Relaxed structures from a DFT study of interstitial F at the Lomer edge dislocation in Si (Fd-3m)

They can include metastable forms and reference structures, such as a clean host or a free molecule. Learned potentials proposed many of the starting structures, and made any amorphous part.

The defect in the dipole's cell (FSi560, charge -1), relaxed in r2SCAN:
561
Lattice="19.118 -19.3038 -1.9265 19.1181 19.3038 1.9234 0 0 15.3992" pbc="T T T"
Si 19.196 -17.248 -0.002
Si 21.214 -15.866 -0.003
Si 17.385 -15.842 -0.002
Si 15.896 -11.676 -0.001
Si 19.63 -11.739 -0.002
Si 23.472 -11.734 -0.003
Si 12.123 -11.556 -0.001
Si 25.453 -10.371 -0.003
Si 10.19 -10.292 -0.001
Si 14.049 -10.292 -0.002
Si 17.786 -10.315 -0.002
Si 21.556 -10.347 -0.003
Si 8.277 -6.469 0
Si 12.123 -6.466 -0.001
Si 15.836 -6.303 -0.001
Si 19.542 -6.19 -0.003
Si 23.402 -6.169 -0.005
Si 27.353 -6.044 -0.005
Si 31.276 -6.044 -0.005
Si 10.199 -5.236 -0.001
Si 6.493 -5.02 -0.001
Si 13.907 -5.016 -0.001
Si 17.594 -4.812 -0.002
Si 21.41 -4.806 -0.003
Si 25.3 -4.751 -0.008
Si 33.333 -4.739 -0.003
Si 29.322 -4.591 -0.008
Si 9.01 -1.242 -0.001
Si 11.393 -1.241 -0.001
Si 5.414 -0.764 0
Si 14.984 -0.76 -0.003
Si 1.541 -0.708 0
Si 18.852 -0.698 0.001
Si 35.904 -0.666 -0.003
Si 22.735 -0.647 0.018
Si 26.751 -0.632 -0.038
Si 31.961 -0.55 -0.004
Si 18.849 -18.592 1.923
Si 17.577 -14.485 1.923
Si 21.395 -14.496 1.922
Si 19.531 -13.106 1.922
Si 23.397 -13.136 1.922
Si 15.825 -12.989 1.924
Si 10.195 -9.009 1.924
Si 14.054 -9.006 1.923
Si 17.79 -8.978 1.923
Si 21.559 -8.956 1.921
Si 25.452 -8.938 1.921
Si 29.31 -8.932 1.923
Si 8.262 -7.744 1.925
Si 12.129 -7.744 1.923
Si 15.899 -7.618 1.923
Si 19.638 -7.558 1.922
Si 23.478 -7.569 1.921
Si 27.379 -7.487 1.922
Si 10.202 -3.989 1.925
Si 6.588 -3.719 1.925
Si 13.819 -3.713 1.924
Si 17.406 -3.454 1.922
Si 21.226 -3.437 1.921
Si 25.174 -3.363 1.92
Si 33.463 -3.343 1.923
Si 29.331 -3.143 1.922
Si 8.512 -2.476 1.924
Si 11.892 -2.474 1.925
Si 4.989 -2.097 1.925
Si 15.418 -2.088 1.923
Si 19.214 -2.041 1.923
Si 23.074 -2.025 1.921
Si 35.568 -2.02 1.922
Si 27.094 -1.944 1.922
Si 31.567 -1.9 1.922
Si 24.634 1.844 1.924
Si 7.937 1.896 1.924
Si 12.426 1.895 1.925
Si 3.937 2.022 1.924
Si 16.374 2.017 1.925
Si 20.104 2.051 1.923
Si 34.514 2.1 1.922
F 22.914 2.365 1.924
Si 27.613 2.427 1.921
Si 30.997 2.483 1.922
Si 10.185 3.112 1.925
Si 6.043 3.343 1.924
Si 14.302 3.354 1.926
Si 18.161 3.478 1.926
Si 21.683 3.692 1.925
Si 32.92 3.729 1.922
Si 25.725 3.8 1.923
Si 29.288 3.978 1.922
Si 8.257 7.483 1.924
Si 12.122 7.485 1.925
Si 16.019 7.578 1.926
Si 19.855 7.587 1.925
Si 23.601 7.637 1.923
Si 27.372 7.749 1.923
Si 10.192 8.927 1.924
Si 14.046 8.94 1.925
Si 17.931 8.974 1.926
Si 21.709 8.995 1.924
Si 25.452 9.017 1.923
Si 23.681 12.998 1.923
Si 16.106 13.141 1.925
Si 19.973 13.113 1.924
Si 18.108 14.5 1.924
Si 21.927 14.49 1.924
Si 19.199 -17.248 3.848
Si 21.217 -15.866 3.847
Si 17.389 -15.841 3.848
Si 15.896 -11.676 3.849
Si 19.63 -11.739 3.847
Si 23.472 -11.734 3.847
Si 12.122 -11.559 3.846
Si 25.453 -10.371 3.847
Si 10.194 -10.288 3.85
Si 14.048 -10.294 3.846
Si 17.787 -10.315 3.848
Si 21.556 -10.346 3.846
Si 12.122 -6.467 3.848
Si 15.836 -6.303 3.848
Si 19.542 -6.19 3.846
Si 23.402 -6.168 3.846
Si 27.353 -6.044 3.848
Si 31.276 -6.044 3.85
Si 10.199 -5.236 3.849
Si 6.493 -5.02 3.849
Si 13.907 -5.017 3.849
Si 17.593 -4.812 3.846
Si 21.41 -4.806 3.846
Si 25.3 -4.751 3.849
Si 33.333 -4.739 3.849
Si 9.011 -1.242 3.849
Si 5.414 -0.764 3.85
Si 14.983 -0.76 3.849
Si 1.541 -0.708 3.85
Si 18.853 -0.698 3.845
Si 35.904 -0.666 3.847
Si 22.735 -0.647 3.824
Si 31.961 -0.549 3.848
Si 7.55 0.545 3.85
Si 12.85 0.549 3.849
Si 3.605 0.669 3.85
Si 16.789 0.677 3.85
Si 20.657 0.734 3.844
Si 34.095 0.766 3.847
Si 30.514 1.249 3.849
Si 10.189 4.573 3.85
Si 6.171 4.74 3.849
Si 33.014 5.027 3.848
Si 29.296 5.231 3.846
Si 8.232 6.036 3.849
Si 23.665 6.323 3.844
Si 31.222 6.467 3.843
Si 25.454 10.299 3.85
Si 23.609 11.686 3.849
Si 12.128 11.817 3.85
Si 22.119 15.846 3.849
Si 18.292 15.87 3.849
Si 20.309 17.252 3.848
Si 8.277 -6.469 3.85
Si 29.322 -4.591 3.852
Si 11.393 -1.241 3.851
Si 26.752 -0.633 3.882
Si 24.669 0.64 3.93
Si 28.135 1.218 3.86
Si 14.197 4.747 3.853
Si 18.066 4.827 3.864
Si 21.87 4.88 3.915
Si 25.594 5.033 3.883
Si 12.146 6.04 3.852
Si 16.081 6.184 3.857
Si 19.915 6.239 3.864
Si 27.382 6.479 3.853
Si 21.717 10.327 3.851
Si 14.049 10.37 3.851
Si 17.943 10.358 3.853
Si 16.026 11.741 3.851
Si 19.871 11.747 3.85
Si 18.849 -18.592 5.773
Si 17.58 -14.484 5.773
Si 21.397 -14.495 5.772
Si 19.533 -13.106 5.772
Si 23.4 -13.137 5.771
Si 15.828 -12.989 5.774
Si 10.197 -9.007 5.775
Si 14.053 -9.007 5.772
Si 17.79 -8.978 5.772
Si 21.558 -8.956 5.771
Si 25.452 -8.938 5.771
Si 29.31 -8.932 5.773
Si 8.262 -7.746 5.775
Si 12.13 -7.743 5.774
Si 15.899 -7.619 5.772
Si 19.638 -7.558 5.771
Si 23.477 -7.57 5.771
Si 27.379 -7.488 5.773
Si 10.202 -3.99 5.774
Si 6.588 -3.719 5.774
Si 13.819 -3.714 5.774
Si 17.407 -3.454 5.77
Si 21.228 -3.431 5.765
Si 25.168 -3.355 5.771
Si 33.463 -3.341 5.773
Si 29.331 -3.142 5.785
Si 8.512 -2.475 5.774
Si 11.892 -2.475 5.776
Si 4.989 -2.097 5.775
Si 15.418 -2.09 5.773
Si 19.214 -2.038 5.772
Si 23.066 -2.004 5.764
Si 35.568 -2.019 5.772
Si 27.1 -1.949 5.809
Si 31.568 -1.898 5.775
Si 7.944 1.896 5.774
Si 12.452 1.897 5.775
Si 3.94 2.022 5.774
Si 16.442 2.024 5.776
Si 20.284 2.049 5.778
Si 24.111 2.074 5.77
Si 34.52 2.101 5.772
Si 27.625 2.465 5.775
Si 31.004 2.482 5.776
Si 10.198 3.113 5.775
Si 6.047 3.342 5.774
Si 14.341 3.352 5.777
Si 18.276 3.449 5.779
Si 22.104 3.439 5.779
Si 25.698 3.704 5.786
Si 32.925 3.726 5.773
Si 29.307 3.988 5.773
Si 8.257 7.483 5.774
Si 12.122 7.486 5.776
Si 16.018 7.58 5.782
Si 19.851 7.587 5.794
Si 23.604 7.628 5.778
Si 27.377 7.753 5.778
Si 10.193 8.927 5.775
Si 14.045 8.941 5.778
Si 17.931 8.974 5.782
Si 21.712 8.989 5.775
Si 25.45 9.013 5.774
Si 23.681 12.998 5.774
Si 16.106 13.141 5.777
Si 19.974 13.113 5.776
Si 18.109 14.5 5.775
Si 21.927 14.49 5.774
Si 19.2 -17.248 7.698
Si 21.217 -15.866 7.697
Si 17.39 -15.841 7.698
Si 15.898 -11.675 7.699
Si 19.631 -11.738 7.697
Si 23.473 -11.734 7.696
Si 12.126 -11.555 7.698
Si 25.454 -10.371 7.696
Si 10.193 -10.291 7.699
Si 14.051 -10.291 7.698
Si 17.789 -10.313 7.698
Si 21.557 -10.346 7.696
Si 8.277 -6.47 7.699
Si 12.123 -6.466 7.699
Si 15.836 -6.304 7.697
Si 19.544 -6.188 7.694
Si 23.4 -6.169 7.695
Si 27.35 -6.041 7.696
Si 31.276 -6.044 7.701
Si 10.199 -5.236 7.699
Si 6.493 -5.02 7.699
Si 13.908 -5.017 7.699
Si 17.594 -4.812 7.696
Si 21.412 -4.802 7.693
Si 25.294 -4.749 7.697
Si 33.331 -4.737 7.698
Si 29.321 -4.592 7.705
Si 9.011 -1.242 7.699
Si 11.394 -1.24 7.7
Si 5.415 -0.764 7.7
Si 14.985 -0.76 7.698
Si 1.541 -0.707 7.699
Si 18.846 -0.703 7.698
Si 22.713 -0.667 7.696
Si 35.903 -0.665 7.697
Si 26.666 -0.558 7.699
Si 31.961 -0.545 7.698
Si 7.551 0.545 7.699
Si 12.854 0.548 7.699
Si 3.606 0.669 7.699
Si 16.795 0.672 7.7
Si 20.664 0.705 7.7
Si 24.532 0.749 7.705
Si 34.096 0.768 7.697
Si 28.122 1.233 7.7
Si 30.504 1.244 7.698
Si 10.195 4.573 7.7
Si 6.174 4.74 7.698
Si 14.211 4.745 7.702
Si 18.095 4.813 7.704
Si 21.918 4.813 7.699
Si 25.602 5.021 7.702
Si 33.018 5.028 7.698
Si 29.309 5.237 7.698
Si 8.236 6.035 7.699
Si 12.155 6.037 7.701
Si 16.101 6.172 7.702
Si 19.964 6.193 7.701
Si 23.672 6.305 7.698
Si 27.387 6.47 7.698
Si 31.23 6.472 7.696
Si 21.719 10.324 7.701
Si 25.454 10.297 7.7
Si 14.05 10.369 7.703
Si 17.944 10.357 7.707
Si 16.027 11.74 7.703
Si 19.873 11.745 7.7
Si 23.61 11.684 7.699
Si 12.129 11.815 7.702
Si 22.119 15.847 7.699
Si 18.292 15.871 7.699
Si 20.309 17.253 7.698
Si 18.849 -18.592 9.623
Si 17.58 -14.484 9.623
Si 21.397 -14.495 9.622
Si 19.533 -13.106 9.622
Si 23.399 -13.137 9.621
Si 15.828 -12.989 9.623
Si 10.197 -9.008 9.623
Si 14.054 -9.007 9.624
Si 17.792 -8.975 9.623
Si 21.557 -8.956 9.621
Si 25.451 -8.938 9.621
Si 29.309 -8.932 9.621
Si 8.262 -7.746 9.624
Si 12.13 -7.743 9.623
Si 15.899 -7.617 9.624
Si 19.64 -7.554 9.621
Si 23.475 -7.57 9.62
Si 27.377 -7.487 9.621
Si 10.202 -3.989 9.624
Si 6.589 -3.718 9.624
Si 13.819 -3.713 9.624
Si 17.405 -3.456 9.621
Si 21.223 -3.438 9.62
Si 25.161 -3.354 9.619
Si 33.46 -3.34 9.622
Si 29.313 -3.122 9.621
Si 8.512 -2.475 9.624
Si 11.892 -2.475 9.625
Si 4.989 -2.097 9.624
Si 15.419 -2.09 9.623
Si 19.211 -2.043 9.623
Si 23.063 -2.02 9.621
Si 35.567 -2.019 9.622
Si 27.057 -1.907 9.621
Si 31.564 -1.897 9.622
Si 7.945 1.896 9.624
Si 12.455 1.897 9.624
Si 3.941 2.022 9.624
Si 16.448 2.023 9.625
Si 20.297 2.047 9.623
Si 24.095 2.088 9.623
Si 34.521 2.102 9.621
Si 27.619 2.472 9.621
Si 31.001 2.48 9.622
Si 10.2 3.112 9.624
Si 6.048 3.342 9.623
Si 14.346 3.35 9.626
Si 18.286 3.442 9.626
Si 22.106 3.456 9.625
Si 25.692 3.712 9.622
Si 32.923 3.725 9.622
Si 29.306 3.989 9.622
Si 8.259 7.483 9.623
Si 12.127 7.484 9.625
Si 16.028 7.572 9.626
Si 19.871 7.562 9.625
Si 23.606 7.621 9.623
Si 27.378 7.748 9.622
Si 10.195 8.925 9.624
Si 14.052 8.935 9.625
Si 17.946 8.959 9.625
Si 21.716 8.984 9.624
Si 25.451 9.008 9.623
Si 23.682 12.999 9.623
Si 16.105 13.144 9.625
Si 19.974 13.113 9.624
Si 18.109 14.5 9.624
Si 21.927 14.491 9.623
Si 19.199 -17.248 11.548
Si 21.217 -15.866 11.547
Si 17.389 -15.841 11.547
Si 15.897 -11.675 11.547
Si 19.63 -11.738 11.547
Si 23.472 -11.734 11.546
Si 25.452 -10.371 11.546
Si 10.194 -10.288 11.548
Si 14.048 -10.294 11.55
Si 17.787 -10.314 11.547
Si 21.556 -10.347 11.546
Si 8.277 -6.469 11.548
Si 12.123 -6.467 11.549
Si 15.837 -6.303 11.549
Si 19.544 -6.188 11.548
Si 23.4 -6.169 11.545
Si 27.35 -6.041 11.545
Si 31.277 -6.045 11.543
Si 10.199 -5.236 11.549
Si 6.493 -5.02 11.549
Si 13.907 -5.017 11.549
Si 17.594 -4.811 11.548
Si 21.412 -4.802 11.549
Si 25.294 -4.749 11.543
Si 33.333 -4.739 11.546
Si 29.322 -4.592 11.537
Si 9.011 -1.242 11.549
Si 11.394 -1.24 11.549
Si 5.415 -0.764 11.549
Si 14.986 -0.759 11.548
Si 1.541 -0.707 11.549
Si 18.845 -0.703 11.547
Si 22.713 -0.667 11.546
Si 35.904 -0.665 11.546
Si 26.666 -0.558 11.543
Si 31.961 -0.545 11.545
Si 7.551 0.546 11.549
Si 12.854 0.548 11.549
Si 3.606 0.669 11.549
Si 16.795 0.672 11.55
Si 20.663 0.705 11.547
Si 24.533 0.749 11.542
Si 34.096 0.767 11.546
Si 28.122 1.233 11.541
Si 30.504 1.244 11.546
Si 10.195 4.573 11.549
Si 6.173 4.74 11.548
Si 14.211 4.744 11.55
Si 18.096 4.813 11.547
Si 25.602 5.021 11.543
Si 33.018 5.028 11.546
Si 29.309 5.237 11.546
Si 8.235 6.035 11.548
Si 12.155 6.037 11.55
Si 16.102 6.171 11.55
Si 23.672 6.305 11.548
Si 27.387 6.47 11.546
Si 31.23 6.472 11.547
Si 21.719 10.324 11.546
Si 25.454 10.297 11.546
Si 14.052 10.368 11.547
Si 17.944 10.358 11.543
Si 16.027 11.74 11.546
Si 19.873 11.745 11.548
Si 23.61 11.684 11.547
Si 12.131 11.812 11.548
Si 22.119 15.847 11.548
Si 18.291 15.871 11.548
Si 20.309 17.253 11.548
Si 12.122 -11.559 11.551
Si 21.918 4.813 11.551
Si 19.965 6.193 11.55
Si 27.099 -1.949 13.434
Si 18.849 -18.592 13.472
Si 17.577 -14.485 13.472
Si 21.395 -14.496 13.472
Si 19.53 -13.106 13.472
Si 23.397 -13.136 13.471
Si 15.825 -12.989 13.472
Si 10.195 -9.008 13.474
Si 14.054 -9.006 13.473
Si 17.79 -8.978 13.473
Si 21.558 -8.956 13.471
Si 25.452 -8.938 13.471
Si 29.31 -8.932 13.471
Si 8.262 -7.744 13.474
Si 12.129 -7.743 13.474
Si 15.899 -7.618 13.473
Si 19.638 -7.558 13.471
Si 23.476 -7.57 13.47
Si 27.379 -7.488 13.469
Si 10.202 -3.99 13.473
Si 6.588 -3.719 13.474
Si 13.819 -3.714 13.473
Si 17.407 -3.453 13.473
Si 21.228 -3.432 13.476
Si 25.168 -3.355 13.468
Si 33.463 -3.343 13.471
Si 29.331 -3.141 13.457
Si 8.512 -2.475 13.473
Si 11.892 -2.475 13.474
Si 4.989 -2.097 13.474
Si 15.418 -2.09 13.472
Si 19.214 -2.038 13.474
Si 23.065 -2.005 13.478
Si 35.568 -2.019 13.471
Si 31.568 -1.899 13.468
Si 7.944 1.896 13.474
Si 12.452 1.897 13.474
Si 3.94 2.022 13.474
Si 16.442 2.024 13.473
Si 20.284 2.049 13.468
Si 24.111 2.074 13.475
Si 34.52 2.101 13.471
Si 27.625 2.466 13.467
Si 31.003 2.482 13.468
Si 10.198 3.113 13.474
Si 6.047 3.342 13.473
Si 14.342 3.352 13.475
Si 18.276 3.448 13.472
Si 22.104 3.439 13.471
Si 25.698 3.704 13.458
Si 32.925 3.726 13.47
Si 29.307 3.988 13.47
Si 8.257 7.483 13.473
Si 12.122 7.485 13.472
Si 16.019 7.579 13.469
Si 19.851 7.588 13.455
Si 23.604 7.628 13.468
Si 27.377 7.753 13.466
Si 10.192 8.927 13.473
Si 14.046 8.939 13.472
Si 17.93 8.975 13.468
Si 21.712 8.989 13.472
Si 25.45 9.013 13.472
Si 23.681 12.998 13.472
Si 16.106 13.141 13.473
Si 19.974 13.113 13.472
Si 18.109 14.5 13.473
Si 21.927 14.49 13.473
Si 24.668 0.641 15.317
Si 21.868 4.881 15.334
Si 7.549 0.545 15.398
Si 12.85 0.549 15.4
Si 3.605 0.669 15.399
Si 16.789 0.676 15.4
Si 20.658 0.734 15.402
Si 34.095 0.766 15.395
Si 28.135 1.218 15.382
Si 30.514 1.248 15.394
Si 10.188 4.573 15.399
Si 6.171 4.74 15.398
Si 14.197 4.747 15.398
Si 18.066 4.827 15.386
Si 25.594 5.032 15.362
Si 33.014 5.028 15.395
Si 29.296 5.231 15.397
Si 8.232 6.036 15.398
Si 12.146 6.04 15.399
Si 16.081 6.184 15.395
Si 19.914 6.24 15.385
Si 23.664 6.323 15.401
Si 27.382 6.479 15.392
Si 31.222 6.467 15.4
Si 21.717 10.327 15.395
Si 25.454 10.299 15.396
Si 14.05 10.368 15.398
Si 17.943 10.358 15.397
Si 16.026 11.74 15.398
Si 19.871 11.747 15.398
Si 23.61 11.686 15.397
Si 12.129 11.815 15.397
Si 22.119 15.846 15.398
Si 18.292 15.87 15.398
Si 20.309 17.252 15.397
